Relaxed point defects in Ba7Mo4O19 (C2/m)

Each is one defect in a periodic cell, named by the atoms that it adds and removes. Nearby atoms may have rearranged, and its site needn't be the most stable one. Unless it was free, the lattice is the bulk crystal's, which may come from another functional.

One O vacancy (Ba21Mo12O56, charge +2), loosely relaxed in r2SCAN:
89
Lattice="-1.6442 0 10.7361 7.1456 -8.685 0.0036 7.1456 8.685 0.0036" pbc="T T T"
O 7.123 -5.76 0.083
O 7.122 5.759 0.083
Ba 9.884 -0.001 0.949
Ba 2.754 -2.976 0.97
Ba 2.756 2.973 0.97
O 9.631 -2.89 1.259
O 9.631 2.888 1.259
O 5.171 -4.424 1.443
O 12.438 -1.539 1.383
O 5.188 -1.329 1.353
O 5.189 1.33 1.354
O 12.44 1.536 1.383
O 5.173 4.423 1.443
Mo 6.329 -5.712 1.856
Mo 6.336 0 1.9
Mo 6.329 5.712 1.857
O 0.888 -1.311 2.204
O 0.894 1.308 2.199
O 7.769 -4.474 2.348
O 7.729 -1.388 2.323
O 7.729 1.386 2.322
O 7.769 4.472 2.349
Mo 9.187 -2.859 3.022
Mo 9.188 2.858 3.023
Mo 1.8 0 3.25
O 10.234 -4.209 3.607
Ba 5.437 -2.832 3.594
O 10.203 -1.496 3.599
O 3.049 -1.311 3.603
Ba 12.528 -0.002 3.568
O 3.049 1.308 3.608
O 10.203 1.494 3.598
Ba 5.436 2.832 3.597
O 10.235 4.208 3.607
O 6.028 -5.964 3.68
O 5.876 0 3.698
O 6.027 5.959 3.681
O 7.99 -2.889 4.526
O 7.991 2.887 4.527
O 0.783 0 4.719
Ba 8.358 0 4.839
Ba 8.433 -5.706 4.862
Ba 8.431 5.705 4.862
Ba 4.292 -5.803 5.867
Ba 4.246 -0.001 5.885
Ba 4.292 5.801 5.866
O 4.644 -2.933 6.205
O 11.806 -0.002 6.221
O 4.644 2.931 6.206
O 6.803 -5.807 7.038
O 6.75 -0.001 7.013
O 6.803 5.805 7.038
O 2.438 -4.288 7.136
O 2.421 -1.55 7.136
O 9.58 -1.371 7.119
O 9.58 1.369 7.118
O 2.422 1.547 7.137
O 2.438 4.285 7.136
Ba 7.167 -2.886 7.16
Ba 7.167 2.884 7.159
Ba 0.001 -0.001 7.272
Mo 3.447 -2.91 7.717
Mo 10.589 -0.001 7.7
Mo 3.447 2.907 7.718
O 4.895 -7.151 8.415
O 4.898 -4.451 8.425
O 4.873 -1.376 8.393
O 4.874 1.375 8.394
O 4.897 4.451 8.426
O 4.896 7.151 8.416
Mo 6.295 -5.783 8.791
Mo 6.286 -0.001 8.798
Mo 6.295 5.781 8.791
O 7.39 -4.438 9.38
O 7.395 -1.345 9.355
O 7.395 1.343 9.356
O 7.389 4.435 9.38
O 3.01 -2.925 9.476
O 0.23 -1.567 9.467
O 10.138 0 9.465
O 0.229 1.565 9.466
O 3.01 2.924 9.477
Ba 9.871 -2.875 9.719
Ba 2.822 0 9.688
Ba 9.871 2.875 9.719
Ba 5.495 -2.867 10.725
O 5.481 -0.001 10.728
Ba 12.586 -0.002 10.716
Ba 5.495 2.867 10.725

One Ba vacancy (Ba20Mo12O57, charge -2), loosely relaxed in r2SCAN:
89
Lattice="-1.6442 0 10.7361 7.1456 -8.685 0.0036 7.1456 8.685 0.0036" pbc="T T T"
O 7.125 -5.787 0.048
O 7.164 -0.002 0.04
O 7.125 5.785 0.04
Ba 2.758 -2.901 0.954
Ba 9.88 -0.001 1.018
Ba 2.758 2.899 0.951
O 2.513 -0.001 1.182
O 9.665 -2.904 1.282
O 9.664 2.902 1.281
O 5.246 -4.465 1.396
O 12.392 -1.513 1.421
O 5.232 -1.361 1.365
O 5.233 1.358 1.365
O 12.39 1.512 1.421
O 5.247 4.464 1.394
Mo 6.388 -5.829 1.896
Mo 6.325 -0.002 1.868
Mo 6.39 5.827 1.896
O 7.817 -7.141 2.286
O 7.763 -1.386 2.347
O 7.764 1.385 2.346
O 7.818 7.135 2.283
O 7.765 -4.374 2.374
O 7.763 4.371 2.372
Mo 9.163 -2.928 3.04
Mo 2.118 0 2.968
Mo 9.163 2.924 3.038
O 3.138 -1.372 3.539
O 3.138 1.37 3.541
Ba 5.509 -2.919 3.571
O 10.209 -1.553 3.636
O 10.21 1.552 3.637
Ba 5.506 2.916 3.568
O 5.936 -5.836 3.725
O 10.201 -4.275 3.653
O 5.88 -0.001 3.69
Ba 12.665 0 3.678
O 10.198 4.274 3.651
O 5.936 5.834 3.723
O 0.938 -0.002 4.416
O 7.998 -2.869 4.584
O 7.997 2.872 4.584
Ba 8.349 -0.001 4.787
Ba 8.404 -5.916 4.91
Ba 8.403 5.916 4.912
Ba 4.248 -5.806 5.871
Ba 4.262 -0.001 5.892
Ba 4.25 5.805 5.871
O 4.669 -2.916 6.161
O 4.67 2.904 6.158
O 11.728 -0.003 6.286
O 6.734 -5.68 6.986
O 6.773 -0.002 7.026
O 6.733 5.676 6.989
O 9.559 -4.4 7.119
O 2.527 -1.567 7.116
O 9.511 1.367 7.15
O 2.528 1.564 7.115
O 9.561 4.4 7.123
Ba 7.152 -2.898 7.184
O 9.512 -1.368 7.151
Ba 7.151 2.898 7.185
Mo 3.492 -2.965 7.731
Mo 10.528 0.001 7.695
Mo 3.491 2.968 7.729
O 4.805 -7.008 8.436
O 4.855 -4.332 8.4
O 4.918 -1.373 8.424
O 4.916 1.363 8.426
O 4.853 4.321 8.394
O 4.805 7.001 8.435
Mo 6.306 -5.862 8.731
Mo 6.308 5.863 8.735
Mo 6.277 0 8.817
O 0.241 -1.548 9.342
O 0.237 1.548 9.343
O 7.334 -4.457 9.381
O 7.415 -1.339 9.396
O 7.416 1.336 9.395
O 7.334 4.453 9.382
O 2.957 -2.875 9.478
Ba 2.557 0.001 9.513
O 10.187 -0.003 9.49
O 2.955 2.869 9.476
Ba 9.874 -2.899 9.793
Ba 9.871 2.897 9.79
Ba 5.495 -2.907 10.736
Ba -1.628 -0.001 10.672
Ba 5.492 2.906 10.735

One Mo vacancy (Ba21Mo11O57, charge -6), loosely relaxed in r2SCAN:
89
Lattice="-1.6442 0 10.7361 7.1456 -8.685 0.0036 7.1456 8.685 0.0036" pbc="T T T"
Ba 14.285 -0.001 0.022
Ba 7.034 -2.795 0.079
Ba 7.033 2.794 0.08
Ba 2.789 -2.961 0.987
Ba 2.789 2.96 0.987
O 4.954 -1.738 1.146
Ba 9.838 -0.001 1.063
O 4.954 1.735 1.147
O 9.767 -2.938 1.229
O 9.767 2.937 1.229
O 2.438 0 1.306
O 5.216 -4.528 1.356
O 12.426 -1.52 1.371
O 12.427 1.518 1.37
O 5.216 4.527 1.355
Mo 6.34 -5.754 2.007
Mo 6.34 5.753 2.008
O 7.731 -4.489 2.283
O 7.731 4.487 2.282
O 7.728 -7.201 2.376
O 7.95 -1.604 2.414
O 7.948 1.604 2.414
O 7.728 7.199 2.374
Mo 9.256 -2.815 3.001
Mo 1.977 -0.001 3.047
Mo 9.256 2.813 3.001
Ba 5.556 -2.375 3.435
Ba 5.557 2.373 3.436
O 3.059 -4.362 3.529
O 3.06 4.361 3.53
O 10.355 -1.525 3.634
Ba 12.669 0 3.582
O 10.354 1.523 3.634
O 3.005 -1.342 3.677
O 3.005 1.34 3.677
O 5.88 -5.809 3.767
O 5.881 5.809 3.767
O 5.948 -0.002 4.305
O 8.137 -2.99 4.611
O 0.794 -0.002 4.618
O 8.139 2.992 4.611
Ba 8.333 0 4.805
Ba 8.418 -5.737 4.865
Ba 8.419 5.736 4.865
Ba 4.243 -5.736 5.873
Ba 4.243 5.734 5.873
Ba 4.243 0 6.027
O 4.598 -2.99 6.151
O 11.806 -0.001 6.157
O 4.599 2.989 6.151
O 6.738 -5.814 7.018
O 6.739 5.812 7.018
O 9.56 -4.411 7.099
Ba 7.112 -2.875 7.096
O 2.37 -1.572 7.131
O 9.587 -1.356 7.113
O 6.745 -0.002 7.078
O 9.587 1.354 7.112
O 2.37 1.571 7.131
Ba 7.113 2.873 7.095
O 9.561 4.409 7.1
Ba 0.032 -0.001 7.21
Mo 3.455 -2.883 7.719
Mo 10.652 -0.001 7.71
Mo 3.454 2.883 7.717
O 4.87 -7.223 8.378
O 4.876 -4.468 8.368
O 4.875 -1.499 8.354
O 4.877 1.497 8.355
O 4.874 4.469 8.367
O 4.871 7.223 8.377
Mo 6.28 -5.753 8.852
Mo 6.39 0 8.903
Mo 6.279 5.751 8.853
O 7.404 -4.399 9.31
O 7.401 4.396 9.31
O 2.965 -3.087 9.437
O 0.247 -1.563 9.366
O 7.486 -1.376 9.358
O 7.487 1.375 9.359
O 0.247 1.561 9.365
O 2.966 3.085 9.437
O 10.111 -0.001 9.472
Ba 9.918 -2.854 9.758
Ba 9.919 2.853 9.758
Ba 2.844 -0.002 10.167
O 5.522 -0.002 10.506
O 5.485 -5.794 10.659
O 5.483 5.793 10.658

One Mo vacancy (Ba21Mo11O57, charge -5, atomic moments summing to 0.8 μB), loosely relaxed in r2SCAN:
89
Lattice="-1.6442 0 10.7361 7.1456 -8.685 0.0036 7.1456 8.685 0.0036" pbc="T T T"
Ba 14.272 0 0.019
Ba 7.086 -2.794 0.068
Ba 7.085 2.792 0.068
Ba 2.746 -2.941 1.006
Ba 2.747 2.94 1.006
O 4.947 -1.593 1.124
Ba 9.844 -0.001 1.065
O 4.948 1.59 1.126
O 9.768 -2.954 1.232
O 9.769 2.953 1.232
O 2.43 -0.001 1.287
O 5.239 -4.458 1.374
O 12.411 -1.551 1.373
O 12.411 1.551 1.372
O 5.238 4.458 1.374
Mo 6.338 -5.738 2.003
Mo 6.338 5.737 2.003
O 7.752 -4.497 2.287
O 7.751 4.496 2.285
O 7.718 -7.198 2.369
O 7.93 -1.622 2.407
O 7.93 1.621 2.407
O 7.719 7.195 2.368
Mo 9.25 -2.832 3.001
Mo 1.981 0 3.034
Mo 9.251 2.83 3.001
O 3.06 -4.359 3.537
Ba 5.562 -2.393 3.457
Ba 5.564 2.389 3.46
O 3.061 4.359 3.539
O 10.34 -1.528 3.625
O 3.012 -1.346 3.648
Ba 12.667 0 3.576
O 3.012 1.345 3.648
O 10.34 1.527 3.625
O 5.882 -5.801 3.763
O 5.883 5.801 3.764
O 5.949 -0.004 4.283
O 8.125 -2.994 4.612
O 0.804 -0.001 4.607
O 8.128 2.995 4.613
Ba 8.346 0 4.815
Ba 8.428 -5.743 4.871
Ba 8.429 5.741 4.871
Ba 4.235 -5.731 5.875
Ba 4.235 5.73 5.875
Ba 4.236 0.001 6.023
O 4.595 -2.983 6.15
O 11.801 -0.002 6.159
O 4.595 2.983 6.152
O 6.736 -5.807 7.023
O 6.737 5.805 7.023
O 9.566 -4.41 7.138
Ba 7.124 -2.886 7.113
O 2.378 -1.573 7.146
O 9.584 -1.359 7.116
O 6.747 -0.003 7.075
O 9.584 1.357 7.115
O 2.378 1.571 7.147
Ba 7.124 2.883 7.11
O 9.567 4.408 7.14
Ba 0.013 -0.001 7.201
Mo 3.467 -2.886 7.731
Mo 10.636 -0.001 7.711
Mo 3.466 2.886 7.731
O 4.889 -1.5 8.34
O 4.891 1.497 8.34
O 4.874 -7.213 8.379
O 4.88 -4.456 8.38
O 4.878 4.456 8.378
O 4.876 7.214 8.379
Mo 6.276 -5.762 8.854
Mo 6.398 0.001 8.9
Mo 6.276 5.76 8.854
O 7.402 -4.408 9.326
O 7.4 4.405 9.326
O 0.248 -1.557 9.365
O 7.489 -1.376 9.367
O 7.49 1.375 9.368
O 0.247 1.554 9.364
O 2.986 -3.028 9.473
O 10.115 -0.001 9.472
O 2.987 3.027 9.473
Ba 9.914 -2.884 9.763
Ba 9.915 2.883 9.763
Ba 2.791 0.001 9.946
O 5.491 -0.002 10.48
O 5.482 -5.792 10.673
O 5.481 5.791 10.671

One interstitial O atom (Ba21Mo12O58, charge -2), loosely relaxed in r2SCAN:
91
Lattice="-1.6442 0 10.7361 7.1456 -8.685 0.0036 7.1456 8.685 0.0036" pbc="T T T"
Ba 7.141 -2.915 0.011
Ba 7.151 2.946 0.01
Ba 7.131 8.599 0.009
O 7.149 -0.052 0.079
Ba 3.082 -2.911 0.973
Ba 9.879 0.049 1.002
Ba 2.746 2.839 1.039
O 7.695 5.711 1.005
O 9.667 -2.962 1.246
O 2.481 -0.073 1.23
O 9.613 2.936 1.25
O 5.276 -4.456 1.373
O 12.389 -1.582 1.384
O 5.29 -1.397 1.409
O 5.218 1.333 1.387
O 12.402 1.541 1.365
O 5.242 4.407 1.4
Mo 6.368 0.024 1.902
Mo 6.381 -5.812 1.975
Mo 6.256 5.757 2.009
O 7.762 -7.112 2.258
O 7.753 -4.429 2.337
O 7.77 1.261 2.326
O 7.814 -1.497 2.396
O 7.632 4.003 2.721
O 7.639 7.499 2.662
Mo 9.169 -2.879 3.007
Mo 2 -0.083 3.003
Mo 9.16 2.938 3.036
O 3.045 1.365 3.485
O 10.206 1.48 3.48
O 3.092 -4.415 3.618
O 10.227 -4.266 3.58
Ba 5.556 -2.891 3.616
O 10.27 -1.57 3.597
O 3.073 -1.408 3.608
Ba 12.614 0.049 3.635
O 5.894 -5.815 3.741
O 5.923 -0.053 3.717
Ba 5.472 2.786 3.665
O 5.963 5.767 3.83
O 8.054 -2.972 4.599
O 0.986 0.211 4.688
O 8.19 2.651 4.748
Ba 8.493 -5.809 4.896
Ba 8.489 -0.002 4.875
Ba 8.44 5.774 4.91
Ba 4.201 5.771 5.845
Ba 4.158 -5.828 5.885
Ba 4.15 -0.023 5.859
O 11.592 0.199 6.009
O 4.501 2.634 6.049
O 4.587 -2.853 6.158
O 6.677 5.792 6.928
O 6.721 -5.773 7.042
O 6.747 -0.019 7.017
Ba 7.088 -2.938 7.143
Ba 0.035 0.071 7.081
Ba 7.176 2.794 7.121
O 2.423 4.262 7.135
O 2.415 -1.565 7.177
O 9.561 -1.422 7.156
O 9.517 4.424 7.162
O 9.581 1.376 7.278
O 2.45 1.485 7.266
Mo 10.63 -0.078 7.729
Mo 3.497 2.938 7.742
Mo 3.473 -2.954 7.753
O 5.007 4.028 8.068
O 5.026 7.579 8.057
O 4.864 -7.068 8.428
O 4.831 -4.318 8.36
O 4.886 -1.396 8.425
O 4.88 1.284 8.496
Mo 6.397 5.787 8.746
Mo 6.258 -0.018 8.784
Mo 6.274 -5.849 8.856
O 7.352 -4.429 9.351
O 0.26 -1.551 9.364
O 7.364 -1.371 9.389
O 7.383 1.316 9.396
O 0.273 1.523 9.364
O 7.399 4.433 9.367
O 2.971 -2.868 9.512
O 10.17 -0.066 9.514
O 3.016 2.935 9.516
Ba 2.751 0.015 9.715
O 4.934 5.817 9.707
Ba 9.552 -2.912 9.792
Ba 9.905 2.812 9.759
O 5.492 -5.774 10.68

One interstitial O atom (Ba21Mo12O58, charge -1, atomic moments summing to 0.9 μB), loosely relaxed in r2SCAN:
91
Lattice="-1.6442 0 10.7361 7.1456 -8.685 0.0036 7.1456 8.685 0.0036" pbc="T T T"
O 7.159 -0.031 0.017
Ba 7.154 2.92 0.041
Ba 3.06 -2.827 0.874
Ba 9.924 -0.042 0.937
Ba 2.726 2.885 0.979
O 9.681 -2.935 1.222
O 2.523 0.02 1.206
O 5.252 -4.432 1.333
O 12.354 -1.491 1.304
O 12.39 1.571 1.346
O 9.625 2.91 1.301
O 5.306 -1.367 1.366
O 5.29 1.362 1.397
O 5.239 4.429 1.394
O 7.868 5.21 1.597
Mo 6.366 -5.781 1.945
Mo 6.403 0.017 1.915
Mo 6.225 5.829 1.918
O 7.765 -7.06 2.264
O 7.738 -4.401 2.288
O 7.88 1.145 2.323
O 7.776 -1.523 2.369
O 7.603 7.554 2.384
Mo 9.157 -2.894 2.976
Mo 1.966 -0.078 2.951
Mo 9.31 2.824 3.066
O 7.622 3.711 3.123
O 3.001 -1.446 3.522
O 10.192 -4.299 3.557
Ba 5.526 -2.888 3.572
O 10.245 -1.589 3.589
Ba 12.63 0.038 3.599
O 3.01 1.325 3.557
O 10.295 1.404 3.586
O 5.875 -5.779 3.712
O 3.14 -4.482 3.654
O 5.9 -0.03 3.707
Ba 5.278 2.787 3.654
O 5.913 5.828 3.701
O 8.028 -2.982 4.567
O 0.893 0.082 4.607
O 8.25 2.569 4.807
Ba 8.413 -5.82 4.859
Ba 8.422 -0.071 4.868
Ba 8.402 5.739 4.863
Ba 4.219 -5.826 5.924
Ba 4.169 -0.017 5.864
Ba 4.223 5.773 5.866
O 4.595 -2.827 6.136
O 11.694 0.132 6.093
O 4.583 2.783 6.156
O 6.733 -5.773 7.005
O 6.725 0.028 7.009
O 6.695 5.765 6.977
O 9.54 -4.437 7.128
Ba 7.096 -2.915 7.128
O 2.407 -1.549 7.13
O 9.528 -1.394 7.102
Ba -0.014 -0.007 7.101
O 9.533 4.429 7.128
O 9.569 1.357 7.218
O 2.438 1.52 7.211
Ba 7.13 2.885 7.181
Mo 3.459 -2.924 7.702
Mo 10.604 -0.064 7.693
Mo 3.463 2.931 7.748
O 4.896 7.307 8.145
O 4.854 -4.332 8.323
O 4.857 4.326 8.266
O 4.887 -7.115 8.392
O 4.868 -1.338 8.39
O 4.891 1.393 8.465
Mo 6.29 -5.817 8.815
Mo 6.265 0.008 8.792
Mo 6.267 5.81 8.82
O 7.383 -4.425 9.325
O 0.234 -1.534 9.328
O 7.389 -1.347 9.335
O 0.285 1.55 9.321
O 7.397 1.347 9.383
O 7.348 4.475 9.408
O 2.996 -2.867 9.464
O 10.163 -0.028 9.47
O 2.987 2.91 9.516
Ba 9.758 -2.898 9.681
Ba 2.78 0.043 9.722
Ba 9.922 2.843 9.732
O 5.158 5.937 10.296
O 5.49 -5.763 10.648
Ba 5.489 -8.656 10.692
Ba 5.505 -2.9 10.708

One interstitial Ba atom (Ba22Mo12O57, charge +2), loosely relaxed in r2SCAN:
91
Lattice="-1.6442 0 10.7361 7.1456 -8.685 0.0036 7.1456 8.685 0.0036" pbc="T T T"
Ba 10.467 -3.671 0.834
Ba 2.86 -2.921 0.93
Ba 10.071 0.249 0.855
Ba 2.601 2.11 0.852
O 9.677 2.907 1.246
O 12.285 -1.753 1.291
O 2.503 -0.292 1.304
O 5.185 1.362 1.31
O 12.451 1.514 1.321
O 5.305 -4.461 1.389
O 5.361 -1.347 1.428
O 5.519 4.255 1.454
O 9.118 -2 1.677
Mo 6.412 -5.805 1.916
Mo 6.501 5.77 1.883
O 7.955 -4.717 1.965
Mo 6.255 0.129 2.058
O 7.775 1.224 2.239
O 7.738 -7.391 2.312
O 7.94 4.488 2.302
O 7.714 7.147 2.356
Mo 9.248 2.965 3.006
Mo 1.987 -0.099 3.086
O 7.383 -1.366 3.151
O 10.107 -3.96 3.415
Mo 8.952 -2.503 3.437
Ba 12.616 -0.036 3.529
O 3.02 1.31 3.545
O 3.157 -4.433 3.64
O 10.203 1.553 3.573
Ba 5.332 2.988 3.65
O 6.014 -5.779 3.691
Ba 5.377 -2.899 3.658
O 3.05 -1.424 3.703
O 5.677 0.352 3.749
O 5.916 5.754 3.667
O 10.045 -1.348 4.191
O 7.967 2.943 4.427
O 0.827 -0.107 4.569
O 7.852 -3.239 4.729
Ba 8.491 -5.769 4.863
Ba 8.398 5.724 4.877
Ba 8.24 0.333 5.006
Ba 4.378 -5.728 5.845
Ba 4.399 5.806 5.864
Ba 4.263 0.006 5.975
O 11.858 0.1 6.078
O 4.658 -2.88 6.212
O 4.632 2.899 6.164
O 6.814 -5.733 7.02
O 9.682 -1.238 7.021
O 6.908 5.741 7.006
O 2.46 -4.279 7.118
Ba 0.043 -0.001 7.112
O 6.713 -0.01 7.102
O 9.593 1.505 7.055
O 2.54 4.281 7.097
Ba 7.167 -2.905 7.208
O 2.451 -1.546 7.163
O 2.407 1.539 7.169
Ba 7.115 2.883 7.191
Mo 10.69 0.185 7.573
Mo 3.473 -2.925 7.706
Mo 3.49 2.85 7.75
O 4.893 -7.144 8.235
O 5.095 7.217 8.262
O 4.92 -4.404 8.389
O 4.915 -1.396 8.432
O 4.84 1.443 8.422
O 5.028 4.439 8.364
Mo 6.303 -5.779 8.806
Mo 6.466 5.776 8.78
Mo 6.333 -0.07 8.929
Ba 10.256 -2.671 9.131
O 7.42 1.349 9.346
O 0.234 1.464 9.251
O 7.422 -4.473 9.44
O 0.383 -1.562 9.356
O 7.494 -1.383 9.423
O 10.232 0.027 9.351
O 7.518 4.418 9.372
O 3.027 -2.927 9.485
O 2.995 3.06 9.488
Ba 2.866 -0.123 9.682
Ba 9.955 2.911 9.703
O 5.458 -5.939 10.58
Ba 5.405 -2.899 10.734
Ba 12.593 -0.075 10.66
O 5.521 -0.045 10.7
Ba 5.534 2.889 10.691
O 5.567 5.819 10.699

One interstitial Ba atom (Ba22Mo12O57, charge +3, atomic moments summing to 0.9 μB), loosely relaxed in r2SCAN:
91
Lattice="-1.6442 0 10.7361 7.1456 -8.685 0.0036 7.1456 8.685 0.0036" pbc="T T T"
Ba 10.361 -3.601 0.831
Ba 2.669 2.126 0.829
Ba 10.067 0.24 0.862
Ba 2.855 -2.918 0.956
O 9.668 2.906 1.23
O 12.278 -1.731 1.293
O 2.497 -0.286 1.287
O 5.216 1.366 1.314
O 12.422 1.489 1.316
O 5.297 -4.494 1.413
O 5.45 4.292 1.405
O 5.429 -1.355 1.466
O 8.995 -1.955 1.732
O 7.969 -4.781 1.764
Mo 6.374 -5.872 1.919
Mo 6.47 5.767 1.88
Mo 6.271 0.146 2.091
O 7.816 1.179 2.226
O 7.715 -7.394 2.318
O 7.888 4.462 2.271
O 7.708 7.132 2.342
Mo 9.242 2.965 2.99
Mo 1.992 -0.114 3.076
O 7.357 -1.337 3.347
O 10.042 -3.953 3.36
Mo 8.922 -2.461 3.492
O 3.03 1.294 3.508
O 3.135 -4.419 3.614
Ba 12.606 -0.064 3.558
O 10.22 1.576 3.576
Ba 5.302 3.025 3.623
O 6.058 -5.754 3.701
Ba 5.369 -2.923 3.655
O 3.054 -1.438 3.682
O 5.893 5.756 3.661
O 5.684 0.416 3.758
O 10.061 -1.35 4.252
O 7.96 2.953 4.405
O 0.831 -0.126 4.559
O 7.859 -3.322 4.736
Ba 8.554 -5.811 4.857
Ba 8.397 5.724 4.86
Ba 8.276 0.396 5.043
Ba 4.334 -5.735 5.817
Ba 4.404 5.768 5.897
Ba 4.271 0.003 5.962
O 4.604 2.912 6.136
O 4.668 -2.908 6.209
O 11.883 0.22 6.156
O 6.839 -5.759 6.943
O 9.68 -1.232 7.035
O 6.909 5.753 7.011
O 2.462 -4.28 7.112
O 2.455 -1.551 7.145
Ba 0.085 -0.045 7.117
O 6.719 -0.018 7.099
O 9.626 1.505 7.137
O 2.536 4.278 7.117
Ba 7.189 -2.856 7.199
O 2.403 1.521 7.165
Ba 7.087 2.883 7.187
Mo 10.689 0.143 7.619
Mo 3.477 -2.92 7.687
Mo 3.486 2.829 7.75
O 5.08 7.249 8.245
O 4.91 -7.069 8.397
O 4.957 -4.42 8.373
O 4.913 -1.398 8.414
O 4.85 1.459 8.385
O 5.045 4.431 8.355
Mo 6.353 -5.782 8.677
Mo 6.474 5.77 8.793
Mo 6.351 -0.074 8.933
Ba 10.295 -2.716 9.155
O 0.247 1.486 9.233
O 7.426 1.352 9.34
O 7.402 -4.484 9.424
O 0.389 -1.564 9.358
O 7.506 -1.388 9.439
O 10.253 0.022 9.39
O 7.53 4.419 9.37
O 3.031 -2.941 9.471
O 2.995 3.039 9.488
Ba 2.882 -0.126 9.679
Ba 9.911 2.931 9.681
O 5.499 -5.911 10.685
Ba 5.383 -2.911 10.699
O 5.507 -0.03 10.657
Ba 5.52 2.886 10.691
O 5.555 5.823 10.667
Ba 5.487 8.592 10.667

One interstitial Mo atom (Ba21Mo13O57, charge +6), loosely relaxed in r2SCAN:
91
Lattice="-1.6442 0 10.7361 7.1456 -8.685 0.0036 7.1456 8.685 0.0036" pbc="T T T"
O 7.149 -5.802 0.145
O 7.149 0.012 0.147
O 6.999 5.795 0.136
Ba 3 -2.898 0.829
Ba 9.866 0.119 0.861
Ba 2.712 2.761 0.854
O 9.833 -2.897 1.114
O 2.489 -0.009 1.275
O 9.636 2.902 1.272
O 5.302 -4.438 1.413
O 5.289 -1.347 1.41
O 5.153 1.416 1.41
O 12.3 1.481 1.414
O 12.24 -1.577 1.475
O 5.098 4.438 1.455
Mo 6.276 -5.91 1.855
Mo 6.27 0.118 1.852
Mo 6.84 5.796 1.909
Mo 11.226 -2.928 2.228
O 7.776 -7.151 2.372
O 7.872 -4.264 2.413
O 7.841 -1.52 2.402
O 7.778 1.364 2.374
O 7.793 4.402 2.359
O 7.801 7.179 2.365
Mo 2.145 0.1 3.046
Mo 9.287 2.791 3.043
Mo 8.651 -2.877 3.174
O 10.298 -4.138 3.446
O 10.276 -1.669 3.447
Ba 5.26 -2.897 3.62
O 3.076 -1.341 3.585
O 3.178 1.424 3.611
O 10.325 1.471 3.61
O 10.218 4.235 3.579
O 5.735 5.781 3.551
O 5.984 -5.72 3.69
O 5.984 -0.067 3.688
Ba 12.683 0.066 3.697
Ba 5.549 2.815 3.702
O 0.938 0.006 4.525
O 8.091 2.891 4.534
O 7.961 -2.885 4.779
Ba 8.426 -5.867 4.899
Ba 8.428 0.086 4.906
Ba 8.54 5.786 4.963
Ba 4.264 -5.775 5.901
Ba 4.267 -0.019 5.904
Ba 4.232 5.79 5.921
O 4.584 -2.895 6.21
O 11.782 0.005 6.234
O 4.641 2.886 6.235
O 6.808 5.789 6.942
O 6.77 -5.807 6.998
O 6.771 0.014 7
O 9.561 -1.351 7.129
Ba 0.04 0 7.149
O 9.557 1.38 7.148
O 2.411 1.513 7.142
O 2.414 4.245 7.125
O 2.41 -4.261 7.179
O 2.409 -1.532 7.179
Ba 7.187 2.893 7.159
Ba 7.06 -2.895 7.258
Mo 3.437 -2.896 7.743
Mo 10.574 0.02 7.718
Mo 3.427 2.872 7.713
O 4.857 -7.125 8.441
O 4.885 -4.427 8.415
O 4.883 -1.368 8.417
O 4.859 1.332 8.444
O 4.899 4.461 8.403
O 4.902 7.124 8.4
Mo 6.28 -5.803 8.739
Mo 6.281 0.011 8.742
Mo 6.302 5.791 8.666
O 7.359 -4.479 9.395
O 0.189 -1.579 9.409
O 7.358 -1.316 9.396
O 7.361 1.358 9.358
O 0.214 1.532 9.35
O 7.333 4.474 9.413
O 3.021 -2.897 9.514
Ba 9.864 -2.895 9.494
O 10.16 -0.024 9.483
O 3.014 2.917 9.477
Ba 2.717 -0.004 9.686
Ba 9.865 2.895 9.692
Ba 5.501 -8.649 10.661
Ba 5.462 -2.898 10.666
Ba 5.502 2.858 10.661

One interstitial Mo atom (Ba21Mo13O57, charge +5, atomic moments summing to 0.9 μB), loosely relaxed in r2SCAN:
91
Lattice="-1.6442 0 10.7361 7.1456 -8.685 0.0036 7.1456 8.685 0.0036" pbc="T T T"
O 7.149 -5.799 0.128
O 7.148 0.007 0.129
O 7.04 5.789 0.103
Ba 2.985 -2.898 0.845
Ba 9.884 0.095 0.872
Ba 2.737 2.794 0.866
O 9.846 -2.894 1.119
O 2.475 -0.02 1.266
O 9.62 2.915 1.268
O 5.302 -4.431 1.405
O 5.295 -1.357 1.403
O 5.156 1.396 1.405
O 12.301 1.499 1.409
O 12.258 -1.575 1.484
O 5.11 4.455 1.477
Mo 6.285 -5.897 1.855
Mo 6.283 0.105 1.854
Mo 6.765 5.792 1.865
O 7.771 -7.152 2.366
O 7.873 -4.3 2.384
Mo 11.194 -2.908 2.375
O 7.856 -1.492 2.382
O 7.775 1.359 2.367
O 7.75 4.411 2.357
O 7.758 7.165 2.356
Mo 2.129 0.084 3.039
Mo 9.273 2.809 3.042
Mo 8.713 -2.889 3.075
O 10.317 -1.591 3.547
Ba 5.309 -2.896 3.621
O 3.065 -1.357 3.571
O 3.17 1.402 3.605
O 10.318 1.494 3.607
O 10.209 4.252 3.572
O 3.185 4.478 3.55
O 5.73 5.789 3.616
O 5.977 -5.715 3.687
O 5.974 -0.072 3.687
Ba 12.677 0.055 3.68
Ba 5.538 2.833 3.68
O 0.933 0 4.525
O 8.083 2.893 4.532
O 8.008 -2.891 4.719
Ba 8.436 -5.836 4.881
Ba 8.437 0.049 4.883
Ba 8.489 5.788 4.932
Ba 4.264 -5.774 5.895
Ba 4.264 -0.018 5.897
Ba 4.212 5.789 5.94
O 4.597 -2.895 6.208
O 11.778 0.01 6.245
O 4.635 2.878 6.244
O 6.77 -5.809 6.993
O 6.77 0.016 6.993
O 6.798 5.789 6.95
Ba 0.036 0.001 7.147
O 2.409 1.509 7.146
O 2.406 4.24 7.147
O 2.409 -4.261 7.161
Ba 7.097 -2.897 7.21
O 2.408 -1.533 7.161
O 9.551 -1.348 7.153
O 9.555 1.383 7.15
Ba 7.183 2.891 7.152
Mo 3.436 -2.896 7.726
Mo 10.57 0.022 7.725
Mo 3.424 2.87 7.72
O 4.86 -7.124 8.438
O 4.883 -4.428 8.406
O 4.882 -1.366 8.407
O 4.861 1.331 8.441
O 4.896 4.454 8.411
O 4.898 7.127 8.411
Mo 6.282 -5.799 8.739
Mo 6.282 0.006 8.74
Mo 6.298 5.789 8.677
O 0.219 1.537 9.35
O 7.362 -4.471 9.379
O 0.197 -1.577 9.402
O 7.362 -1.323 9.379
O 7.364 1.354 9.355
O 7.341 4.469 9.404
O 3.016 -2.897 9.499
O 10.158 -0.007 9.492
O 3.012 2.899 9.486
Ba 9.866 -2.896 9.583
Ba 2.72 -0.01 9.692
Ba 9.868 2.902 9.697
Ba 5.493 -8.646 10.67
Ba 5.471 -2.897 10.657
Ba 5.493 2.854 10.672
